Relaxed surfaces of Cs2Cu2ThS4 (Pnnm)

Miller indices refer to the conventional cell with roughly a = 9.2 Å, b = 13.5 Å, c = 4.2 Å. A slab's termination, or an adsorbate's site, needn't be the most stable one. Unless it was free, the lattice is the bulk crystal's, which may come from another functional.

A (010) slab (4 Cs, 4 Cu, 8 S and 2 Th atoms), relaxed in r2SCAN:
18
Lattice="4.1154 0 0 0 9.2957 0 0 0 29.1803" pbc="T T F"
Cs 2.058 4.999 8.681
S 2.058 8.313 9.371
S 0 2.743 10.086
Cu 2.058 2.343 10.944
Th 0 9.289 10.934
Cu 2.058 7.02 11.364
S 0 6.712 12.212
S 2.058 0.815 12.664
Cs 2.058 4.244 13.847
Cs 0 8.892 15.333
S 0 5.463 16.516
S 2.058 2.064 16.969
Cu 0 2.372 17.816
Th 2.058 4.641 18.246
Cu 0 6.991 18.236
S 2.058 7.391 19.095
S 0 3.665 19.809
Cs 0 0.351 20.499
